Relaxed structures from a DFT study of EtSH adsorbed on hydroxylated bixbyite Y2O3(111), with 3.1 bridging OH per nm²

They can include metastable forms and reference structures, such as a clean host or a free molecule. Learned potentials proposed many of the starting structures, and made any amorphous part.

A slab (C2H18O78SY48), relaxed in r2SCAN+rVV10 with the first 49 atoms held:
147
Lattice="14.9658 0 0 -7.4829 12.9608 0 0 0 32" pbc="T T F"
H -1.825 3.313 5.002
H 5.525 9.718 5.001
H -3.696 12.884 5
H 0.259 6.599 5.153
H -1.896 9.438 5.152
H 1.629 9.884 5.155
O -1.912 3.443 5.949
O 5.454 9.578 5.948
O -3.539 12.895 5.947
O 0.044 6.606 6.089
O -1.782 9.615 6.089
O 1.737 9.692 6.09
O 3.625 6.319 6.573
O -3.821 6.657 6.573
O 0.195 12.936 6.573
O 10.947 0.073 6.771
O 9.253 3.142 6.771
O 2.075 3.438 6.77
O 5.58 3.372 6.772
O 7.615 6.438 6.772
O 9.425 9.44 6.77
Y -1.958 5.545 7.085
Y 3.656 8.487 7.086
Y -1.699 11.879 7.085
Y 3.739 2.058 7.239
Y 7.326 2.067 7.162
Y 11.31 2.204 7.24
Y 9.509 5.306 7.162
Y 5.612 5.577 7.162
Y 7.397 8.688 7.24
Y 1.765 5.472 7.426
Y -0.001 8.637 7.362
Y -3.624 8.691 7.426
Y 1.857 11.748 7.427
Y 0.221 2.395 7.503
Y -5.519 11.567 7.505
Y 5.295 11.95 7.504
O 1.839 0.818 7.775
O 13.335 1.179 7.775
O 7.274 10.954 7.776
O 5.481 0.798 8.087
O 11.531 4.343 8.086
O -0.264 4.528 8.118
O 5.435 7.81 8.087
O 3.69 10.464 8.118
O -3.429 10.92 8.118
O -1.657 7.545 8.301
O 1.773 7.75 8.301
O -0.12 10.617 8.302
O 7.566 2.318 9.304
O 5.69 5.24 9.307
O 9.161 5.385 9.3
O 11.031 1.926 9.472
O 3.636 2.438 9.481
O 7.771 8.581 9.472
O 2.032 5.159 9.649
O -4.045 8.612 9.644
O 2.006 12.157 9.635
O 0.231 2.152 9.738
O -5.73 11.677 9.742
O 5.511 12.08 9.735
Y 2.1 0.942 10.115
Y 13.097 1.343 10.111
Y 7.255 10.66 10.113
Y 5.613 1.338 10.19
Y 10.989 4.187 10.182
Y 5.824 7.419 10.189
Y -0.004 4.33 10.334
Y -3.738 10.779 10.341
Y 3.743 10.8 10.325
Y 7.473 4.315 10.358
Y 9.134 1.225 10.474
Y 3.962 4.44 10.488
Y 1.861 7.293 10.543
Y 9.331 7.29 10.465
Y -2.123 7.689 10.542
Y 0.252 10.953 10.51
O -0.25 6.497 10.937
O 1.988 9.515 10.904
O -1.72 9.912 10.879
O 4.024 0.006 11.021
O 12.929 3.466 11.009
O 5.493 9.459 11.012
O 7.198 0.079 11.171
O 11.297 6.181 11.166
O 3.93 6.701 11.19
O 5.777 3.226 11.393
O 9.27 3.393 11.386
O 7.372 6.328 11.384
O 13.191 0.861 12.35
O 1.644 1.101 12.354
O 7.629 10.969 12.356
O 0.265 4.143 12.548
O 9.453 7.84 12.548
O 3.776 11.13 12.536
O 9.554 0.841 12.57
O 3.429 4.279 12.585
O -3.996 10.61 12.599
O 0.257 10.71 12.801
O 1.621 7.468 12.857
O -1.933 7.831 12.872
Y 2.184 9.651 13.147
Y -1.844 10.071 13.116
Y -1.757 3.153 13.214
Y -0.246 6.267 13.18
Y 5.623 9.852 13.218
Y -3.863 12.892 13.228
Y -7.478 12.95 13.291
Y 3.635 6.424 13.428
Y 11.172 6.536 13.406
Y 0.116 12.943 13.407
Y 9.36 3.05 13.536
Y 5.442 3.327 13.544
Y 7.617 6.568 13.534
Y 11.327 0.148 13.571
Y 1.946 3.084 13.578
Y 9.165 9.696 13.578
O 7.355 2.207 13.921
O -2.098 5.189 13.85
O 9.353 5.25 13.914
O 5.692 5.495 13.924
O 4.012 8.564 13.872
O -1.913 12.193 13.859
O 3.805 1.961 14.103
O 11.359 2.312 14.101
O 7.269 8.663 14.103
O -0.047 2.024 14.565
O 5.748 11.897 14.565
O -5.694 11.968 14.569
O 1.901 5.205 14.71
O 2.026 12.02 14.712
O -4.265 8.388 14.971
H -0.283 2.039 15.496
H -2.591 8.519 15.466
H 5.854 11.691 15.498
H -5.579 12.164 15.502
H 1.792 5.36 15.652
S -1.217 8.704 15.651
H 1.962 11.896 15.662
H -4.6 8.134 15.836
H -2.112 11.501 16.205
H -3.322 10.434 16.926
C -2.32 10.85 17.058
C -1.294 9.736 17.162
H -0.286 10.136 17.286
H -1.492 9.077 18.008
H -2.317 11.449 17.971

A slab (C2H18O78SY48), relaxed in r2SCAN+rVV10 with the first 49 atoms held:
147
Lattice="14.9658 0 0 -7.4829 12.9608 0 0 0 32" pbc="T T F"
H -1.825 3.313 5.002
H 5.525 9.718 5.001
H -3.696 12.884 5
H 0.259 6.599 5.153
H -1.896 9.438 5.152
H 1.629 9.884 5.155
O -1.912 3.443 5.949
O 5.454 9.578 5.948
O -3.539 12.895 5.947
O 0.044 6.606 6.089
O -1.782 9.615 6.089
O 1.737 9.692 6.09
O 3.625 6.319 6.573
O -3.821 6.657 6.573
O 0.195 12.936 6.573
O 10.947 0.073 6.771
O 9.253 3.142 6.771
O 2.075 3.438 6.77
O 5.58 3.372 6.772
O 7.615 6.438 6.772
O 9.425 9.44 6.77
Y -1.958 5.545 7.085
Y 3.656 8.487 7.086
Y -1.699 11.879 7.085
Y 3.739 2.058 7.239
Y 7.326 2.067 7.162
Y 11.31 2.204 7.24
Y 9.509 5.306 7.162
Y 5.612 5.577 7.162
Y 7.397 8.688 7.24
Y 1.765 5.472 7.426
Y -0.001 8.637 7.362
Y -3.624 8.691 7.426
Y 1.857 11.748 7.427
Y 0.221 2.395 7.503
Y -5.519 11.567 7.505
Y 5.295 11.95 7.504
O 1.839 0.818 7.775
O 13.335 1.179 7.775
O 7.274 10.954 7.776
O 5.481 0.798 8.087
O 11.531 4.343 8.086
O -0.264 4.528 8.118
O 5.435 7.81 8.087
O 3.69 10.464 8.118
O -3.429 10.92 8.118
O -1.657 7.545 8.301
O 1.773 7.75 8.301
O -0.12 10.617 8.302
O 7.573 2.316 9.301
O 5.71 5.237 9.3
O 9.165 5.387 9.301
O 11.036 1.927 9.475
O 3.64 2.435 9.473
O 7.772 8.585 9.472
O 2.047 5.158 9.647
O -4.05 8.612 9.639
O 2.004 12.15 9.642
O 0.234 2.16 9.743
O -5.738 11.679 9.743
O 5.495 12.072 9.743
Y 2.101 0.945 10.116
Y 13.1 1.346 10.116
Y 7.255 10.668 10.091
Y 5.617 1.336 10.187
Y 10.996 4.189 10.186
Y 5.842 7.409 10.181
Y -3.734 10.779 10.344
Y 3.707 10.787 10.344
Y 0.01 4.348 10.359
Y 7.487 4.309 10.359
Y 9.136 1.222 10.474
Y 3.98 4.427 10.457
Y 1.883 7.295 10.544
Y 9.339 7.289 10.472
Y -2.124 7.682 10.53
Y 0.225 10.953 10.511
O -0.225 6.527 10.931
O 1.948 9.518 10.931
O -1.738 9.909 10.912
O 4.027 0.008 11.015
O 12.939 3.474 11.019
O 5.489 9.452 11.017
O 7.194 0.088 11.169
O 11.283 6.182 11.167
O 3.974 6.683 11.192
O 5.789 3.223 11.387
O 9.279 3.385 11.387
O 7.382 6.322 11.384
O 13.184 0.847 12.35
O 1.646 1.101 12.351
O 7.595 10.982 12.358
O 9.556 0.823 12.566
O 0.28 4.173 12.585
O 3.442 4.242 12.55
O 9.433 7.84 12.565
O -4.015 10.617 12.574
O 3.757 11.046 12.595
O 1.748 7.42 12.818
O -1.96 7.81 12.798
O 0.217 10.727 12.768
Y -1.747 3.187 13.225
Y -0.27 6.367 13.215
Y 2.032 9.654 13.23
Y 5.703 9.939 13.152
Y -1.872 9.996 13.166
Y -3.847 12.873 13.224
Y 0.012 0.022 13.295
Y 3.628 6.278 13.393
Y -3.785 6.571 13.42
Y 0.095 12.932 13.406
Y 9.371 3.049 13.538
Y 5.463 3.302 13.541
Y 7.628 6.568 13.529
Y 11.314 0.138 13.578
Y 1.956 3.074 13.595
Y 9.193 9.7 13.594
O 7.364 2.199 13.915
O -2.095 5.215 13.857
O 9.355 5.25 13.908
O 5.701 5.485 13.915
O -1.921 12.139 13.878
O 3.831 1.942 14.075
O 11.366 2.302 14.097
O 4.066 8.548 14.138
O 7.229 8.677 14.091
O -0.043 2.029 14.571
O 5.76 11.904 14.565
O -5.7 11.972 14.563
O 1.995 12.012 14.685
O 2.166 5.075 14.78
O -4.119 8.557 14.798
H 4.314 8.469 15.066
S 0.389 8.329 15.247
H -0.269 2.051 15.505
H 5.885 11.702 15.495
H -5.571 12.163 15.496
H 1.824 5.463 15.59
H 1.855 11.784 15.608
H -3.957 8.551 15.744
H -1.783 8.954 16.112
H -0.528 11.119 16.072
C -0.76 9.008 16.503
C -0.427 10.432 16.915
H 0.597 10.488 17.292
H -0.726 8.345 17.37
H -1.099 10.777 17.705

A slab (C2H18O78SY48), relaxed in r2SCAN+rVV10 with the first 49 atoms held:
147
Lattice="14.9658 0 0 -7.4829 12.9608 0 0 0 32" pbc="T T F"
H -1.825 3.313 5.002
H 5.525 9.718 5.001
H -3.696 12.884 5
H 0.259 6.599 5.153
H -1.896 9.438 5.152
H 1.629 9.884 5.155
O -1.912 3.443 5.949
O 5.454 9.578 5.948
O -3.539 12.895 5.947
O 0.044 6.606 6.089
O -1.782 9.615 6.089
O 1.737 9.692 6.09
O 3.625 6.319 6.573
O -3.821 6.657 6.573
O 0.195 12.936 6.573
O 10.947 0.073 6.771
O 9.253 3.142 6.771
O 2.075 3.438 6.77
O 5.58 3.372 6.772
O 7.615 6.438 6.772
O 9.425 9.44 6.77
Y -1.958 5.545 7.085
Y 3.656 8.487 7.086
Y -1.699 11.879 7.085
Y 3.739 2.058 7.239
Y 7.326 2.067 7.162
Y 11.31 2.204 7.24
Y 9.509 5.306 7.162
Y 5.612 5.577 7.162
Y 7.397 8.688 7.24
Y 1.765 5.472 7.426
Y -0.001 8.637 7.362
Y -3.624 8.691 7.426
Y 1.857 11.748 7.427
Y 0.221 2.395 7.503
Y -5.519 11.567 7.505
Y 5.295 11.95 7.504
O 1.839 0.818 7.775
O 13.335 1.179 7.775
O 7.274 10.954 7.776
O 5.481 0.798 8.087
O 11.531 4.343 8.086
O -0.264 4.528 8.118
O 5.435 7.81 8.087
O 3.69 10.464 8.118
O -3.429 10.92 8.118
O -1.657 7.545 8.301
O 1.773 7.75 8.301
O -0.12 10.617 8.302
O 7.568 2.328 9.301
O 5.71 5.245 9.304
O 9.179 5.408 9.307
O 11.03 1.934 9.472
O 3.639 2.439 9.472
O 7.778 8.588 9.482
O 2.046 5.14 9.634
O -4.029 8.616 9.649
O 1.998 12.151 9.645
O 0.227 2.143 9.733
O -5.734 11.68 9.738
O 5.495 12.079 9.741
Y 2.1 0.943 10.111
Y 13.091 1.343 10.111
Y 7.249 10.667 10.116
Y 5.617 1.344 10.184
Y 10.999 4.201 10.188
Y 5.837 7.425 10.19
Y 0.003 4.314 10.324
Y -3.732 10.795 10.331
Y 3.721 10.803 10.343
Y 7.486 4.326 10.358
Y 9.133 1.228 10.466
Y 3.98 4.432 10.473
Y 1.879 7.261 10.51
Y 9.349 7.304 10.488
Y -2.095 7.695 10.541
Y 0.24 10.948 10.543
O -0.234 6.476 10.904
O 1.96 9.489 10.876
O -1.731 9.923 10.933
O 4.024 0.025 11.009
O 12.932 3.47 11.008
O 5.477 9.469 11.021
O 7.19 0.077 11.173
O 11.324 6.202 11.191
O 3.954 6.682 11.17
O 5.79 3.23 11.385
O 9.279 3.406 11.383
O 7.39 6.34 11.393
O 13.177 0.866 12.352
O 1.638 1.101 12.35
O 7.616 10.982 12.354
O 9.55 0.846 12.546
O 0.273 4.119 12.534
O -4.029 10.656 12.544
O 3.439 4.26 12.569
O 9.477 7.847 12.585
O 3.702 11.111 12.604
O 1.666 7.379 12.802
O -1.82 7.819 12.86
O 0.264 10.703 12.888
Y -0.211 6.236 13.148
Y 2.157 9.515 13.122
Y -1.756 3.162 13.214
Y 5.616 9.855 13.227
Y -1.937 10.036 13.167
Y -3.87 12.901 13.215
Y 7.478 12.957 13.291
Y 7.565 0.004 13.414
Y 3.671 6.382 13.406
Y -3.734 6.594 13.428
Y 9.364 3.073 13.533
Y 5.449 3.322 13.536
Y 7.645 6.579 13.543
Y 11.309 0.179 13.571
Y 1.953 3.073 13.573
Y 9.182 9.728 13.578
O 7.356 2.224 13.914
O -2.068 5.2 13.868
O 9.398 5.279 13.922
O 5.72 5.481 13.92
O 4.042 8.513 13.857
O -1.938 12.173 13.856
O 3.81 1.962 14.1
O 11.356 2.336 14.094
O 7.282 8.68 14.103
O -0.05 2.029 14.565
O 5.732 11.905 14.569
O -5.702 11.984 14.565
O 1.918 5.191 14.706
O -3.919 8.711 14.708
O 1.951 12.508 14.987
H -0.28 2.044 15.497
H 1.586 10.977 15.542
H 5.852 11.713 15.504
H -5.571 12.18 15.496
H 1.828 5.329 15.653
H -3.744 8.722 15.653
H 1.873 12.941 15.843
S 1.229 9.662 15.921
H 3.469 8.815 16.115
C 2.762 9.23 16.836
H 3.637 11.201 16.855
H 2.471 8.446 17.537
C 3.354 10.421 17.565
H 4.248 10.117 18.114
H 2.645 10.853 18.274

A slab (C2H18O78SY48), relaxed in r2SCAN+rVV10 with the first 49 atoms held:
147
Lattice="14.9658 0 0 -7.4829 12.9608 0 0 0 32" pbc="T T F"
H -1.825 3.313 5.002
H 5.525 9.718 5.001
H -3.696 12.884 5
H 0.259 6.599 5.153
H -1.896 9.438 5.152
H 1.629 9.884 5.155
O -1.912 3.443 5.949
O 5.454 9.578 5.948
O -3.539 12.895 5.947
O 0.044 6.606 6.089
O -1.782 9.615 6.089
O 1.737 9.692 6.09
O 3.625 6.319 6.573
O -3.821 6.657 6.573
O 0.195 12.936 6.573
O 10.947 0.073 6.771
O 9.253 3.142 6.771
O 2.075 3.438 6.77
O 5.58 3.372 6.772
O 7.615 6.438 6.772
O 9.425 9.44 6.77
Y -1.958 5.545 7.085
Y 3.656 8.487 7.086
Y -1.699 11.879 7.085
Y 3.739 2.058 7.239
Y 7.326 2.067 7.162
Y 11.31 2.204 7.24
Y 9.509 5.306 7.162
Y 5.612 5.577 7.162
Y 7.397 8.688 7.24
Y 1.765 5.472 7.426
Y -0.001 8.637 7.362
Y -3.624 8.691 7.426
Y 1.857 11.748 7.427
Y 0.221 2.395 7.503
Y -5.519 11.567 7.505
Y 5.295 11.95 7.504
O 1.839 0.818 7.775
O 13.335 1.179 7.775
O 7.274 10.954 7.776
O 5.481 0.798 8.087
O 11.531 4.343 8.086
O -0.264 4.528 8.118
O 5.435 7.81 8.087
O 3.69 10.464 8.118
O -3.429 10.92 8.118
O -1.657 7.545 8.301
O 1.773 7.75 8.301
O -0.12 10.617 8.302
O 7.573 2.315 9.305
O 5.708 5.239 9.305
O 9.175 5.395 9.307
O 11.029 1.929 9.476
O 3.641 2.439 9.477
O 7.78 8.583 9.477
O 2.044 5.152 9.643
O -4.037 8.609 9.643
O 1.996 12.151 9.643
O 0.23 2.15 9.737
O -5.737 11.683 9.737
O 5.502 12.079 9.737
Y 2.101 0.945 10.114
Y 13.095 1.342 10.112
Y 7.248 10.663 10.114
Y 5.617 1.34 10.188
Y 10.996 4.192 10.188
Y 5.841 7.418 10.187
Y 0.004 4.327 10.332
Y -3.746 10.789 10.324
Y 3.73 10.793 10.333
Y 7.485 4.316 10.358
Y 9.133 1.22 10.481
Y 3.976 4.438 10.48
Y 1.879 7.285 10.535
Y 9.345 7.294 10.48
Y -2.104 7.685 10.537
Y 0.237 10.942 10.527
O -0.234 6.491 10.919
O 1.969 9.512 10.913
O -1.747 9.913 10.899
O 4.027 0.017 11.016
O 12.933 3.47 11.012
O 5.487 9.455 11.015
O 7.189 0.07 11.181
O 11.318 6.192 11.188
O 3.957 6.692 11.178
O 5.789 3.226 11.39
O 9.277 3.394 11.391
O 7.391 6.329 11.389
O 13.182 0.863 12.351
O 1.645 1.1 12.353
O 7.615 10.978 12.352
O 0.273 4.131 12.547
O -4.035 10.647 12.546
O 3.756 11.118 12.548
O 9.54 0.835 12.577
O 3.441 4.273 12.576
O 9.471 7.84 12.574
O 1.671 7.421 12.817
O 0.203 10.675 12.827
O -1.856 7.828 12.874
Y -1.942 10.039 13.117
Y -1.758 3.159 13.217
Y -0.214 6.256 13.175
Y 2.153 9.63 13.168
Y 5.61 9.848 13.222
Y -3.865 12.898 13.223
Y 7.48 12.955 13.287
Y 3.666 6.417 13.413
Y -3.751 6.577 13.428
Y 0.094 12.923 13.414
Y 9.361 3.053 13.542
Y 5.452 3.325 13.54
Y 7.643 6.57 13.54
Y 11.313 0.144 13.574
Y 1.958 3.08 13.572
Y 9.168 9.717 13.57
O 7.353 2.198 13.924
O -2.076 5.198 13.871
O 9.39 5.264 13.928
O 5.718 5.489 13.922
O 4.001 8.56 13.898
O -1.938 12.15 13.897
O 3.815 1.96 14.1
O 11.356 2.312 14.101
O 7.274 8.668 14.098
O -0.046 2.028 14.566
O 5.741 11.897 14.566
O -5.7 11.977 14.565
O 1.959 5.186 14.721
O 2.003 12.042 14.717
O -4.009 8.649 14.774
H -0.283 2.036 15.496
S 0.391 8.269 15.467
H 5.851 11.691 15.498
H -5.577 12.175 15.496
H 1.815 5.311 15.662
H -3.997 8.609 15.734
H 1.932 11.863 15.658
H -1.779 8.986 15.971
H -0.454 11.105 16.102
H 1.334 7.992 16.385
C -0.856 9.033 16.561
C -0.526 10.453 16.975
H -1 8.369 17.413
H 0.416 10.494 17.526
H -1.315 10.848 17.618

A slab (C2H18O78SY48), relaxed in r2SCAN+rVV10 with the first 49 atoms held:
147
Lattice="14.9658 0 0 -7.4829 12.9608 0 0 0 32" pbc="T T F"
H -1.825 3.313 5.002
H 5.525 9.718 5.001
H -3.696 12.884 5
H 0.259 6.599 5.153
H -1.896 9.438 5.152
H 1.629 9.884 5.155
O -1.912 3.443 5.949
O 5.454 9.578 5.948
O -3.539 12.895 5.947
O 0.044 6.606 6.089
O -1.782 9.615 6.089
O 1.737 9.692 6.09
O 3.625 6.319 6.573
O -3.821 6.657 6.573
O 0.195 12.936 6.573
O 10.947 0.073 6.771
O 9.253 3.142 6.771
O 2.075 3.438 6.77
O 5.58 3.372 6.772
O 7.615 6.438 6.772
O 9.425 9.44 6.77
Y -1.958 5.545 7.085
Y 3.656 8.487 7.086
Y -1.699 11.879 7.085
Y 3.739 2.058 7.239
Y 7.326 2.067 7.162
Y 11.31 2.204 7.24
Y 9.509 5.306 7.162
Y 5.612 5.577 7.162
Y 7.397 8.688 7.24
Y 1.765 5.472 7.426
Y -0.001 8.637 7.362
Y -3.624 8.691 7.426
Y 1.857 11.748 7.427
Y 0.221 2.395 7.503
Y -5.519 11.567 7.505
Y 5.295 11.95 7.504
O 1.839 0.818 7.775
O 13.335 1.179 7.775
O 7.274 10.954 7.776
O 5.481 0.798 8.087
O 11.531 4.343 8.086
O -0.264 4.528 8.118
O 5.435 7.81 8.087
O 3.69 10.464 8.118
O -3.429 10.92 8.118
O -1.657 7.545 8.301
O 1.773 7.75 8.301
O -0.12 10.617 8.302
O 7.569 2.324 9.3
O 5.71 5.238 9.303
O 9.17 5.396 9.301
O 11.032 1.929 9.469
O 3.641 2.436 9.475
O 7.774 8.589 9.477
O 2.048 5.141 9.639
O -4.041 8.618 9.644
O 1.986 12.153 9.645
O 0.234 2.146 9.74
O -5.724 11.678 9.745
O 5.49 12.076 9.743
Y 2.095 0.945 10.09
Y 13.096 1.342 10.11
Y 7.247 10.665 10.12
Y 5.62 1.356 10.18
Y 10.998 4.196 10.187
Y 5.837 7.422 10.187
Y 0.007 4.337 10.347
Y -3.718 10.769 10.345
Y 7.487 4.328 10.359
Y 3.709 10.792 10.354
Y 9.139 1.234 10.45
Y 3.979 4.441 10.482
Y 1.879 7.27 10.525
Y 9.341 7.298 10.476
Y -2.106 7.668 10.524
Y 0.214 10.95 10.536
O -0.228 6.491 10.917
O 1.93 9.507 10.928
O -1.732 9.89 10.933
O 4.032 0.024 11.016
O 12.939 3.469 11.006
O 5.477 9.461 11.024
O 7.184 0.101 11.194
O 11.291 6.185 11.168
O 3.967 6.676 11.172
O 5.796 3.23 11.39
O 9.278 3.396 11.386
O 7.39 6.336 11.387
O 13.185 0.858 12.344
O 1.657 1.079 12.36
O 7.633 10.985 12.353
O 9.568 0.848 12.543
O 0.292 4.137 12.565
O 3.457 4.249 12.584
O 9.466 7.859 12.566
O -3.961 10.691 12.601
O 3.703 11.105 12.578
O 1.702 7.377 12.77
O -1.907 7.787 12.779
O 0.186 10.774 12.826
Y -3.982 12.925 13.149
Y -1.745 3.176 13.212
Y -0.215 6.312 13.224
Y 2.071 9.546 13.179
Y 5.579 9.842 13.231
Y -1.885 9.9 13.225
Y 7.457 12.949 13.294
Y 7.711 0.015 13.384
Y 3.665 6.407 13.419
Y -3.755 6.578 13.418
Y 9.378 3.083 13.541
Y 5.459 3.327 13.534
Y 7.638 6.585 13.538
Y 11.329 0.151 13.578
Y 1.957 3.106 13.601
Y 9.188 9.717 13.586
O -2.085 5.2 13.837
O 7.367 2.193 13.925
O 9.376 5.271 13.914
O 5.73 5.482 13.912
O 3.975 8.553 13.887
O 3.838 1.915 14.098
O 11.362 2.326 14.079
O 7.273 8.685 14.093
O -1.942 12.212 14.159
O -0.04 2.023 14.567
O 5.735 11.899 14.566
O -5.712 11.992 14.565
O 2.018 5.166 14.736
O -3.96 8.653 14.691
O 2.009 12.252 14.785
H -2.043 12.564 15.05
S -0.35 8.47 15.229
H -0.277 2.043 15.498
H 5.835 11.692 15.499
H -5.598 12.201 15.496
H 1.816 5.409 15.643
H -3.577 8.659 15.573
H 1.916 12.054 15.72
H 1.793 9.437 15.949
C 0.843 9.164 16.432
H -0.018 11.143 16.44
H 1.094 8.377 17.146
C 0.271 10.37 17.157
H -0.624 10.089 17.714
H 0.996 10.794 17.859
